Relaxed structures from a DFT study of MoF2 adsorbed on Si-terminated Mo5Si3(110)

They can include metastable forms and reference structures, such as a clean host or a free molecule. Learned potentials proposed many of the starting structures, and made any amorphous part.

A slab (F2Mo31Si24), relaxed in rev-vdW-DF2 with the first 21 atoms held:
57
Lattice="10.0396 0 0 -0.743 10.012 0 0 0 22.5" pbc="T T F"
Si 9.141 0.834 6
Si 7.344 2.503 6
Si 5.547 4.172 6
Si 3.75 5.84 6
Si 1.953 7.509 6
Si 0.156 9.178 6
Mo 6.842 0.161 7.01
Mo 1.4 1.508 7.01
Mo 3.248 3.498 7.01
Mo 7.846 4.845 7.01
Mo -0.346 6.835 7.01
Mo 4.251 8.183 7.01
Si 4.121 0.834 7.129
Si 0.527 4.172 7.129
Si 6.973 7.509 7.129
Mo 8.93 2.409 8.058
Mo 5.758 2.597 8.058
Mo 5.335 5.746 8.058
Mo 2.164 5.935 8.058
Mo 1.741 9.083 8.058
Mo 8.61 9.272 8.058
Mo 5.005 0.014 9.435
Si 0.782 0.843 9.354
Si 7.478 0.809 9.414
Mo 3.242 1.657 9.425
Mo 1.412 3.356 9.425
Si 3.867 4.165 9.38
Si 7.21 4.169 9.367
Mo -0.357 4.992 9.435
Mo 7.863 6.685 9.425
Si 0.254 7.518 9.414
Si 3.624 7.498 9.367
Mo 6.085 8.336 9.425
Mo 8.951 2.446 10.716
Mo 5.766 2.53 10.733
Mo 5.317 5.726 10.725
Mo 2.096 5.937 10.733
Mo 1.777 9.108 10.716
Mo 8.663 9.33 10.732
Mo 1.454 1.566 11.693
Mo 3.287 3.539 11.749
Mo 7.851 4.805 11.702
Si 6.932 7.465 11.704
Mo 4.211 8.185 11.702
Mo 6.78 0.107 11.848
Si 4.109 0.854 11.85
Si 0.547 4.161 11.85
Mo -0.395 6.769 11.847
Si 9.27 0.967 12.812
Si 7.368 2.508 12.781
Si 5.563 4.156 12.761
Si 3.733 5.855 12.761
Si 1.956 7.534 12.781
Si 0.278 9.316 12.812
Mo 8.021 8.639 13.512
F 9.002 6.96 14.055
F 6.275 9.493 14.056

A slab (F2Mo31Si24), relaxed in rev-vdW-DF2 with the first 21 atoms held:
57
Lattice="10.0396 0 0 -0.743 10.012 0 0 0 22.5" pbc="T T F"
Si 9.141 0.834 6
Si 7.344 2.503 6
Si 5.547 4.172 6
Si 3.75 5.84 6
Si 1.953 7.509 6
Si 0.156 9.178 6
Mo 6.842 0.161 7.01
Mo 1.4 1.508 7.01
Mo 3.248 3.498 7.01
Mo 7.846 4.845 7.01
Mo -0.346 6.835 7.01
Mo 4.251 8.183 7.01
Si 4.121 0.834 7.129
Si 0.527 4.172 7.129
Si 6.973 7.509 7.129
Mo 8.93 2.409 8.058
Mo 5.758 2.597 8.058
Mo 5.335 5.746 8.058
Mo 2.164 5.935 8.058
Mo 1.741 9.083 8.058
Mo 8.61 9.272 8.058
Mo 5.012 0.028 9.436
Si 7.482 0.845 9.373
Si 0.776 0.851 9.377
Mo 3.243 1.66 9.431
Mo 1.406 3.355 9.425
Si 3.867 4.17 9.366
Si 7.227 4.192 9.406
Mo -0.353 5 9.442
Si 0.287 7.514 9.364
Si 3.637 7.512 9.384
Mo 6.087 8.339 9.424
Mo 7.862 6.692 9.453
Mo 8.916 2.476 10.739
Mo 5.752 2.566 10.724
Mo 5.355 5.722 10.691
Mo 2.155 5.93 10.745
Mo 1.79 9.112 10.701
Mo 8.616 9.291 10.723
Mo 6.818 0.17 11.721
Mo 1.382 1.505 11.738
Mo 3.206 3.474 11.713
Mo -0.274 6.859 11.705
Si 0.546 4.167 11.832
Si 6.97 7.597 11.773
Mo 4.284 8.184 11.757
Si 4.119 0.837 11.864
Mo 7.884 4.917 11.901
Si 9.137 0.855 12.76
Si 7.33 2.482 12.782
Si 5.447 4.064 12.807
Si 3.73 5.787 12.831
Si 1.979 7.559 12.766
Si 0.168 9.191 12.755
Mo 6.006 6.316 13.595
F 8.004 5.529 13.918
F 6.075 6.92 15.371

A slab (F2Mo31Si24), relaxed in rev-vdW-DF2 with the first 21 atoms held:
57
Lattice="10.0396 0 0 -0.743 10.012 0 0 0 22.5" pbc="T T F"
Si 9.141 0.834 6
Si 7.344 2.503 6
Si 5.547 4.172 6
Si 3.75 5.84 6
Si 1.953 7.509 6
Si 0.156 9.178 6
Mo 6.842 0.161 7.01
Mo 1.4 1.508 7.01
Mo 3.248 3.498 7.01
Mo 7.846 4.845 7.01
Mo -0.346 6.835 7.01
Mo 4.251 8.183 7.01
Si 4.121 0.834 7.129
Si 0.527 4.172 7.129
Si 6.973 7.509 7.129
Mo 8.93 2.409 8.058
Mo 5.758 2.597 8.058
Mo 5.335 5.746 8.058
Mo 2.164 5.935 8.058
Mo 1.741 9.083 8.058
Mo 8.61 9.272 8.058
Mo 5.002 0.016 9.425
Si 0.783 0.843 9.388
Si 7.47 0.831 9.38
Si 3.865 4.163 9.388
Si 7.218 4.174 9.38
Mo -0.354 4.99 9.426
Mo 7.856 6.689 9.431
Si 0.277 7.511 9.379
Si 3.629 7.507 9.379
Mo 6.09 8.329 9.43
Mo 3.24 1.652 9.47
Mo 1.408 3.354 9.47
Mo 8.943 2.409 10.737
Mo 5.744 2.597 10.736
Mo 5.34 5.75 10.716
Mo 2.165 5.921 10.736
Mo 1.741 9.097 10.736
Mo 8.605 9.267 10.716
Mo 6.816 0.149 11.733
Mo 7.873 4.857 11.733
Mo -0.355 6.807 11.733
Mo 4.262 8.21 11.733
Si 4.128 0.828 11.835
Si 0.522 4.177 11.835
Si 6.973 7.509 11.839
Mo 1.348 1.451 11.876
Mo 3.3 3.555 11.876
Si 7.344 2.503 12.74
Si 1.954 7.51 12.74
Si 9.083 0.806 12.79
Si 5.605 4.199 12.79
Si 3.774 5.9 12.791
Si 0.133 9.118 12.79
Mo 2.325 2.502 13.853
F 3.528 1.387 14.778
F 1.122 3.617 14.778

A slab (F2Mo31Si24), relaxed in rev-vdW-DF2 with the first 21 atoms held:
57
Lattice="10.0396 0 0 -0.743 10.012 0 0 0 22.5" pbc="T T F"
Si 9.141 0.834 6
Si 7.344 2.503 6
Si 5.547 4.172 6
Si 3.75 5.84 6
Si 1.953 7.509 6
Si 0.156 9.178 6
Mo 6.842 0.161 7.01
Mo 1.4 1.508 7.01
Mo 3.248 3.498 7.01
Mo 7.846 4.845 7.01
Mo -0.346 6.835 7.01
Mo 4.251 8.183 7.01
Si 4.121 0.834 7.129
Si 0.527 4.172 7.129
Si 6.973 7.509 7.129
Mo 8.93 2.409 8.058
Mo 5.758 2.597 8.058
Mo 5.335 5.746 8.058
Mo 2.164 5.935 8.058
Mo 1.741 9.083 8.058
Mo 8.61 9.272 8.058
Mo 4.997 0.008 9.427
Si 0.777 0.829 9.373
Si 7.463 0.83 9.379
Mo 3.239 1.647 9.428
Mo 1.408 3.351 9.45
Si 3.864 4.186 9.376
Si 7.214 4.173 9.373
Mo -0.357 4.989 9.45
Mo 7.848 6.69 9.428
Si 0.294 7.5 9.375
Si 3.615 7.497 9.377
Mo 6.084 8.322 9.427
Mo 8.934 2.414 10.733
Mo 5.739 2.576 10.719
Mo 5.351 5.75 10.744
Mo 1.744 9.098 10.743
Mo 8.589 9.251 10.716
Mo 2.16 5.93 10.752
Mo 6.845 0.164 11.74
Mo 1.42 1.484 11.719
Mo 3.256 3.429 11.7
Mo 7.821 4.865 11.721
Mo -0.414 6.838 11.7
Mo 4.261 8.193 11.722
Si 4.134 0.815 11.849
Si 6.953 7.521 11.85
Si 0.51 4.154 11.853
Si 9.14 0.833 12.759
Si 7.343 2.502 12.76
Si 5.532 4.139 12.773
Si 3.784 5.877 12.827
Si 1.988 7.547 12.827
Si 0.123 9.159 12.771
Mo 1.54 5.266 13.744
F 2.308 3.996 14.927
F 0.245 5.929 14.961
